Relaxed structures from a DFT study of one Li atom on free-standing monolayer 1H-WSe2 with O in place of one Se of the upper face

They can include metastable forms and reference structures, such as a clean host or a free molecule. Learned potentials proposed many of the starting structures, and made any amorphous part.

A slab (LiOSe53W27, net moment 1 μB), relaxed in r2SCAN+rVV10:
82
Lattice="14.8463 8.5715 0 -14.8463 8.5715 0 0 0 17" pbc="T T F"
Se 0 0.002 6.278
Se -4.959 2.862 6.505
Se -1.665 2.857 6.463
Se 1.663 2.852 6.458
Se 4.954 2.862 6.502
Se -9.894 5.711 6.492
Se -6.601 5.717 6.515
Se -3.304 5.711 6.509
Se -0.001 5.722 6.491
Se 3.301 5.712 6.508
Se 6.597 5.717 6.515
Se 9.891 5.711 6.494
Se -11.547 8.587 6.458
Se -8.251 8.575 6.509
Se -4.95 8.571 6.52
Se -1.654 8.57 6.515
Se 1.65 8.57 6.515
Se 4.947 8.573 6.521
Se 8.248 8.579 6.515
Se 11.539 8.584 6.469
Se -6.598 11.427 6.515
Se -3.294 11.426 6.514
Se -0.001 11.418 6.503
Se 3.293 11.428 6.51
Se 6.595 11.427 6.515
Se -1.645 14.273 6.47
Se 1.642 14.274 6.464
W -1.567 0.907 8.055
W 1.57 0.907 8.06
W 0.006 3.789 8.124
W -11.563 6.685 8.125
W 11.557 6.676 8.129
W 0.001 15.337 8.054
W -6.602 3.81 8.177
W -3.296 3.794 8.16
W 3.287 3.792 8.157
W 6.597 3.81 8.175
W -8.261 6.671 8.169
W -4.948 6.662 8.18
W -1.652 6.656 8.169
W 1.647 6.655 8.168
W 4.944 6.663 8.18
W 8.256 6.668 8.172
W -9.922 9.524 8.158
W -6.605 9.524 8.179
W -3.298 9.524 8.181
W -0.002 9.522 8.177
W 3.295 9.529 8.18
W 6.598 9.527 8.182
W 9.913 9.534 8.166
W -4.944 12.388 8.172
W -1.633 12.386 8.165
W 1.635 12.391 8.16
W 4.939 12.386 8.17
O 0.006 0.006 9.122
Se -1.608 2.784 9.776
Se 1.611 2.776 9.78
Se -4.94 2.859 9.833
Se 4.934 2.85 9.826
Se -9.93 5.734 9.816
Se -6.61 5.719 9.838
Se -3.292 5.693 9.834
Se 0 5.679 9.816
Se 3.288 5.691 9.832
Se 6.602 5.715 9.838
Se 9.922 5.729 9.821
Se -11.638 8.581 9.781
Se -8.275 8.575 9.831
Se -4.952 8.57 9.843
Se -1.649 8.561 9.839
Se 1.647 8.56 9.837
Se 4.945 8.571 9.843
Se 8.264 8.576 9.834
Se 11.625 8.574 9.792
Se -6.597 11.433 9.838
Se -3.289 11.442 9.834
Se 0.004 11.435 9.834
Se 3.283 11.447 9.834
Se 6.589 11.436 9.84
Se -1.612 14.35 9.788
Se 1.605 14.36 9.776
Li -0.722 16.7 10.722

A slab (LiOSe53W27, net moment 1 μB), relaxed in r2SCAN+rVV10:
82
Lattice="14.8463 8.5715 0 -14.8463 8.5715 0 0 0 17" pbc="T T F"
Se 14.84 8.569 6.271
Se -1.668 2.851 6.454
Se 1.662 2.864 6.462
Se 4.959 2.863 6.496
Se -6.599 5.716 6.51
Se -3.305 5.71 6.507
Se -0.003 5.722 6.487
Se 3.303 5.71 6.508
Se 6.598 5.717 6.513
Se 9.89 5.711 6.487
Se -11.535 8.579 6.462
Se -8.251 8.578 6.508
Se -4.951 8.572 6.516
Se -1.654 8.571 6.51
Se 1.651 8.571 6.51
Se 4.948 8.571 6.516
Se 8.248 8.575 6.503
Se 11.544 8.585 6.458
Se -6.597 11.428 6.513
Se -3.297 11.428 6.503
Se -0.002 11.42 6.499
Se 3.292 11.426 6.507
Se 6.595 11.427 6.51
Se 9.889 11.432 6.499
Se -1.64 14.277 6.458
Se 1.634 14.274 6.454
Se 4.953 14.281 6.487
W 1.56 0.901 8.036
W -1.568 0.908 8.056
W -0.019 3.791 8.12
W 11.563 6.677 8.121
W 3.273 15.232 8.12
W 0.002 15.332 8.056
W -6.601 3.81 8.171
W -3.292 3.788 8.156
W 3.308 3.792 8.158
W 6.596 3.809 8.174
W -8.259 6.669 8.166
W -4.95 6.664 8.176
W -1.649 6.657 8.165
W 1.646 6.657 8.166
W 4.946 6.663 8.177
W 8.258 6.673 8.165
W -9.909 9.542 8.159
W -6.603 9.524 8.177
W -3.298 9.529 8.175
W -0.001 9.522 8.171
W 3.295 9.525 8.176
W 6.603 9.523 8.175
W 9.915 9.523 8.154
W -4.939 12.387 8.165
W -1.642 12.397 8.153
W 1.634 12.399 8.156
W 4.941 12.387 8.165
O -0.001 -0.001 9.122
Se -1.617 2.776 9.783
Se 1.603 2.793 9.77
Se 4.944 2.855 9.835
Se -6.607 5.715 9.834
Se -3.293 5.693 9.827
Se -0.005 5.681 9.813
Se 3.291 5.695 9.83
Se 6.608 5.719 9.834
Se 9.927 5.732 9.813
Se -11.627 8.564 9.771
Se -8.269 8.574 9.829
Se -4.949 8.572 9.839
Se -1.649 8.564 9.833
Se 1.645 8.565 9.834
Se 4.948 8.572 9.839
Se 8.272 8.575 9.829
Se 11.635 8.577 9.773
Se -6.59 11.435 9.834
Se -3.285 11.449 9.829
Se -0.005 11.442 9.823
Se 3.283 11.446 9.827
Se 6.592 11.434 9.833
Se 9.906 11.418 9.823
Se 4.917 14.299 9.813
Se -1.601 14.36 9.773
Se 1.595 14.356 9.783
Li 0.762 0.445 10.729

A slab (LiOSe53W27, net moment 1 μB), relaxed in r2SCAN+rVV10:
82
Lattice="14.8463 8.5715 0 -14.8463 8.5715 0 0 0 17" pbc="T T F"
Se 0.003 17.135 6.272
Se 1.664 2.846 6.454
Se -1.664 2.86 6.463
Se -6.601 5.713 6.513
Se -3.306 5.705 6.508
Se 0 5.716 6.488
Se 3.302 5.706 6.507
Se 6.596 5.712 6.51
Se -11.547 8.581 6.458
Se -8.251 8.57 6.503
Se -4.951 8.566 6.516
Se -1.653 8.566 6.51
Se 1.651 8.565 6.51
Se 4.947 8.567 6.516
Se 8.247 8.573 6.508
Se 11.532 8.575 6.462
Se -9.892 11.427 6.499
Se -6.598 11.422 6.51
Se -3.295 11.422 6.507
Se -0.001 11.416 6.5
Se 3.294 11.424 6.504
Se 6.593 11.423 6.513
Se 9.884 11.43 6.496
Se -4.956 14.276 6.488
Se -1.637 14.27 6.454
Se 1.637 14.272 6.458
Se 4.953 14.277 6.488
W 13.283 9.468 8.036
W 1.566 0.903 8.056
W 0.016 3.786 8.12
W -3.275 15.227 8.119
W 3.28 15.244 8.121
W -0.005 15.326 8.056
W -3.311 3.786 8.158
W 3.289 3.783 8.156
W -8.261 6.668 8.166
W -4.949 6.659 8.177
W -1.649 6.653 8.167
W 1.645 6.652 8.166
W 4.947 6.658 8.176
W 8.256 6.664 8.166
W -9.918 9.518 8.154
W -6.606 9.518 8.175
W -3.298 9.52 8.176
W -0.002 9.517 8.171
W 3.295 9.525 8.176
W 6.6 9.519 8.178
W 9.906 9.537 8.159
W -8.248 12.377 8.171
W -4.944 12.383 8.165
W -1.637 12.395 8.157
W 1.639 12.393 8.154
W 4.936 12.383 8.166
W 8.247 12.376 8.174
O -0.001 17.138 9.121
Se -1.606 2.789 9.772
Se 1.614 2.771 9.783
Se -6.611 5.715 9.834
Se -3.294 5.69 9.83
Se 0.001 5.676 9.813
Se 3.29 5.688 9.828
Se 6.604 5.71 9.834
Se -11.638 8.573 9.773
Se -8.275 8.57 9.829
Se -4.951 8.567 9.839
Se -1.648 8.56 9.835
Se 1.646 8.559 9.833
Se 4.946 8.567 9.839
Se 8.267 8.57 9.83
Se 11.624 8.559 9.771
Se -9.909 11.414 9.823
Se -6.595 11.429 9.833
Se -3.286 11.441 9.827
Se 0.002 11.437 9.823
Se 3.282 11.444 9.83
Se 6.586 11.431 9.834
Se 9.9 11.422 9.835
Se -4.92 14.295 9.813
Se 4.915 14.299 9.813
Se -1.598 14.351 9.783
Se 1.598 14.356 9.773
Li 14.077 9.002 10.728

A slab (LiOSe53W27, net moment 1 μB), relaxed in r2SCAN+rVV10:
82
Lattice="14.8463 8.5715 0 -14.8463 8.5715 0 0 0 17" pbc="T T F"
Se -0.002 0.01 6.278
Se -4.958 2.874 6.503
Se -1.665 2.869 6.467
Se 1.662 2.87 6.469
Se 4.957 2.874 6.501
Se -9.894 5.724 6.49
Se -6.599 5.729 6.513
Se -3.306 5.721 6.513
Se -0.001 5.732 6.493
Se 3.303 5.721 6.512
Se 6.597 5.73 6.513
Se 9.89 5.723 6.489
Se -11.542 8.595 6.463
Se -8.251 8.589 6.508
Se -4.951 8.583 6.519
Se -1.653 8.582 6.513
Se 1.651 8.583 6.513
Se 4.948 8.584 6.518
Se 8.248 8.589 6.507
Se 11.539 8.595 6.461
Se -6.597 11.44 6.513
Se -3.296 11.44 6.506
Se -0.002 11.433 6.501
Se 3.294 11.44 6.507
Se 6.594 11.441 6.513
Se -1.639 14.288 6.456
Se 1.636 14.289 6.457
W -1.569 0.914 8.054
W 1.564 0.913 8.054
W -0.003 3.807 8.128
W -11.572 6.682 8.124
W 11.567 6.683 8.123
W -0.001 15.34 8.059
W -6.601 3.823 8.175
W -3.301 3.802 8.164
W 3.302 3.804 8.163
W 6.598 3.823 8.175
W -8.258 6.684 8.168
W -4.952 6.676 8.18
W -1.647 6.67 8.17
W 1.645 6.67 8.17
W 4.948 6.676 8.179
W 8.256 6.685 8.167
W -9.914 9.543 8.159
W -6.605 9.536 8.178
W -3.299 9.541 8.178
W -0.001 9.536 8.173
W 3.296 9.54 8.177
W 6.602 9.536 8.178
W 9.912 9.54 8.158
W -4.941 12.4 8.166
W -1.641 12.412 8.155
W 1.637 12.413 8.156
W 4.938 12.401 8.167
O -0.003 0.003 9.121
Se -1.613 2.799 9.79
Se 1.612 2.803 9.788
Se -4.947 2.86 9.831
Se 4.945 2.861 9.832
Se -9.931 5.744 9.815
Se -6.61 5.73 9.838
Se -3.295 5.71 9.833
Se -0.001 5.697 9.819
Se 3.293 5.71 9.832
Se 6.607 5.73 9.837
Se 9.927 5.743 9.814
Se -11.634 8.584 9.775
Se -8.272 8.587 9.832
Se -4.951 8.586 9.841
Se -1.649 8.579 9.836
Se 1.646 8.579 9.836
Se 4.948 8.586 9.841
Se 8.27 8.587 9.832
Se 11.631 8.583 9.775
Se -6.591 11.448 9.835
Se 6.588 11.448 9.836
Se -3.285 11.461 9.83
Se -0.002 11.456 9.824
Se 3.283 11.461 9.829
Se -1.6 14.37 9.779
Se 1.596 14.37 9.78
Li 0.021 0.852 10.722

A slab (LiOSe53W27, net moment 1 μB), relaxed in r2SCAN+rVV10:
82
Lattice="14.8463 8.5715 0 -14.8463 8.5715 0 0 0 17" pbc="T T F"
Li -0.001 15.121 6.012
Se -0.001 0.064 7.357
Se -4.963 2.868 7.642
Se -1.673 2.867 7.593
Se 1.671 2.867 7.594
Se 4.961 2.868 7.642
Se -9.882 5.712 7.629
Se -3.306 5.714 7.649
Se -0.001 5.722 7.63
Se 3.304 5.714 7.649
Se 9.879 5.712 7.629
Se -11.532 8.599 7.581
Se 11.53 8.599 7.581
Se -3.308 11.411 7.642
Se -0.001 11.393 7.621
Se 3.306 11.411 7.642
Se -1.676 14.251 7.604
Se 1.674 14.252 7.604
Se -6.598 5.716 7.659
Se 6.596 5.716 7.659
Se -8.243 8.575 7.651
Se -4.952 8.566 7.664
Se -1.657 8.559 7.657
Se 1.655 8.56 7.657
Se 4.95 8.566 7.664
Se 8.241 8.575 7.651
Se -6.599 11.425 7.658
Se 6.597 11.425 7.658
W -13.275 9.475 9.178
W 13.272 9.475 9.178
W -0.001 15.375 9.161
W -6.601 3.81 9.319
W -3.295 3.795 9.296
W -0.001 3.786 9.258
W 3.293 3.795 9.296
W 6.599 3.81 9.319
W -1.651 6.649 9.311
W 1.649 6.649 9.311
W -11.552 6.703 9.252
W -8.258 6.669 9.311
W -4.947 6.66 9.326
W 4.945 6.66 9.326
W 8.256 6.669 9.311
W 11.55 6.703 9.251
W -9.919 9.528 9.293
W -6.602 9.524 9.324
W -3.301 9.524 9.321
W -0.001 9.519 9.311
W 3.299 9.524 9.321
W 6.6 9.524 9.324
W 9.917 9.528 9.292
W -4.94 12.386 9.307
W -1.632 12.356 9.285
W 1.629 12.356 9.285
W 4.937 12.387 9.307
O -0.002 0.012 10.177
Se -1.611 2.764 10.907
Se 1.61 2.764 10.907
Se -11.649 8.588 10.912
Se 11.646 8.587 10.912
Se -1.586 14.363 10.873
Se 1.584 14.363 10.873
Se -4.935 2.849 10.968
Se 4.933 2.849 10.968
Se -9.94 5.739 10.953
Se -6.61 5.715 10.983
Se -3.29 5.686 10.978
Se -0.001 5.668 10.957
Se 3.288 5.686 10.978
Se 6.608 5.715 10.983
Se 9.938 5.739 10.952
Se -8.278 8.576 10.973
Se -4.95 8.57 10.988
Se -1.647 8.558 10.977
Se 1.645 8.558 10.977
Se 4.948 8.57 10.988
Se 8.275 8.576 10.973
Se -6.591 11.436 10.98
Se -3.282 11.447 10.971
Se -0.001 11.435 10.968
Se 3.279 11.447 10.972
Se 6.589 11.436 10.98

A slab (LiOSe53W27, net moment 1 μB), relaxed in r2SCAN+rVV10:
82
Lattice="14.8463 8.5715 0 -14.8463 8.5715 0 0 0 17" pbc="T T F"
Li 1.794 16.091 5.962
Se -0.026 0.019 7.412
Se -1.675 2.867 7.645
Se 1.659 2.865 7.64
Se 11.529 8.588 7.645
Se -1.648 14.273 7.645
Se -4.96 2.864 7.691
Se 4.965 2.873 7.691
Se -9.88 5.703 7.674
Se -6.594 5.717 7.707
Se -3.303 5.717 7.7
Se -0.004 5.727 7.682
Se 3.301 5.713 7.7
Se 6.599 5.717 7.71
Se 9.891 5.712 7.685
Se -11.53 8.608 7.652
Se -8.231 8.575 7.695
Se -4.944 8.572 7.715
Se -1.656 8.569 7.707
Se 1.652 8.563 7.706
Se 4.951 8.565 7.715
Se 8.245 8.57 7.701
Se -6.594 11.429 7.709
Se -3.299 11.427 7.701
Se -0.007 11.402 7.683
Se 3.307 11.409 7.69
Se 6.602 11.42 7.707
Se 1.632 14.249 7.659
W -1.571 0.907 9.233
W 1.541 0.912 9.23
W -0.016 15.362 9.232
W -3.298 3.798 9.346
W -0.002 3.788 9.308
W 3.286 3.789 9.343
W -11.552 6.677 9.303
W 11.569 6.685 9.31
W -9.897 9.532 9.341
W 9.913 9.529 9.347
W -1.631 12.391 9.343
W 1.641 12.359 9.336
W -6.597 3.809 9.367
W 6.602 3.812 9.368
W -8.258 6.672 9.357
W -4.945 6.663 9.374
W -1.651 6.658 9.363
W 1.647 6.651 9.362
W 4.946 6.658 9.375
W 8.258 6.669 9.364
W -6.599 9.526 9.373
W -3.295 9.529 9.374
W -0.002 9.521 9.365
W 3.298 9.524 9.371
W 6.604 9.521 9.374
W -4.941 12.39 9.363
W 4.939 12.38 9.355
O -0.011 0.011 10.239
Se -11.647 8.586 10.942
Se 1.591 14.356 10.932
Se -4.934 2.849 11.019
Se -1.615 2.768 10.957
Se 1.603 2.763 10.96
Se 4.934 2.847 11.015
Se -6.609 5.718 11.029
Se -3.29 5.689 11.027
Se -0.003 5.672 11.007
Se 3.286 5.683 11.025
Se 6.607 5.714 11.034
Se 9.939 5.739 11.008
Se -8.272 8.575 11.023
Se -4.946 8.573 11.038
Se -1.647 8.565 11.032
Se 1.646 8.56 11.03
Se 4.949 8.569 11.037
Se 8.275 8.574 11.027
Se 11.645 8.587 10.961
Se -6.591 11.436 11.033
Se 0.003 11.442 11.017
Se 3.284 11.444 11.022
Se 6.592 11.434 11.027
Se -3.278 11.454 11.024
Se 4.912 14.304 11
Se -1.586 14.369 10.957

A slab (LiOSe53W27, net moment 1 μB), relaxed in r2SCAN+rVV10:
82
Lattice="14.8463 8.5715 0 -14.8463 8.5715 0 0 0 17" pbc="T T F"
Li 0.009 2.081 5.965
Se -0.004 17.113 7.414
Se -11.54 8.578 7.647
Se 11.536 8.576 7.641
Se -1.646 14.258 7.646
Se 1.642 14.26 7.645
Se -1.69 2.851 7.654
Se 1.688 2.855 7.66
Se -6.606 5.717 7.708
Se -3.314 5.724 7.694
Se 0 5.731 7.676
Se 3.312 5.726 7.69
Se 6.605 5.718 7.707
Se -8.249 8.573 7.702
Se -4.954 8.573 7.714
Se -1.656 8.569 7.706
Se 1.654 8.572 7.705
Se 4.951 8.574 7.713
Se 8.246 8.573 7.7
Se -9.873 11.434 7.686
Se -6.593 11.425 7.707
Se -3.3 11.422 7.698
Se -0.002 11.411 7.687
Se 3.298 11.422 7.699
Se 6.592 11.427 7.707
Se 9.873 11.433 7.691
Se -4.955 14.278 7.682
Se 4.95 14.28 7.683
W -13.296 9.446 9.235
W 13.286 9.449 9.232
W -0.001 15.329 9.234
W -3.309 3.805 9.34
W -0.007 3.798 9.305
W 3.318 3.809 9.338
W 11.567 6.677 9.31
W -9.919 9.531 9.345
W 9.921 9.522 9.344
W -1.639 12.384 9.343
W 1.634 12.386 9.344
W 3.271 15.247 9.311
W -8.265 6.668 9.362
W -4.952 6.663 9.371
W -1.653 6.652 9.356
W 1.655 6.653 9.355
W 4.948 6.663 9.37
W 8.264 6.671 9.361
W -6.606 9.524 9.374
W -3.299 9.528 9.372
W -0.002 9.521 9.364
W 3.296 9.527 9.372
W 6.604 9.525 9.373
W -8.244 12.38 9.366
W -4.939 12.384 9.362
W 4.938 12.387 9.362
W 8.24 12.382 9.367
O -0.005 17.127 10.243
Se -1.615 2.762 10.944
Se 1.616 2.767 10.938
Se -4.936 2.849 11.014
Se 4.935 2.852 11.018
Se -6.612 5.716 11.031
Se -3.294 5.69 11.023
Se 0 5.671 11.001
Se 3.293 5.69 11.024
Se 6.611 5.717 11.028
Se -11.653 8.58 10.961
Se -8.28 8.575 11.024
Se -4.952 8.571 11.035
Se -1.649 8.557 11.026
Se 1.647 8.559 11.026
Se 4.95 8.571 11.034
Se 8.279 8.575 11.024
Se 11.65 8.578 10.963
Se -6.592 11.434 11.032
Se -3.282 11.447 11.026
Se -0.003 11.44 11.018
Se 3.28 11.447 11.025
Se 6.59 11.435 11.032
Se -4.909 14.304 11.008
Se 4.904 14.306 11.008
Se -1.59 14.356 10.957
Se 1.585 14.358 10.96
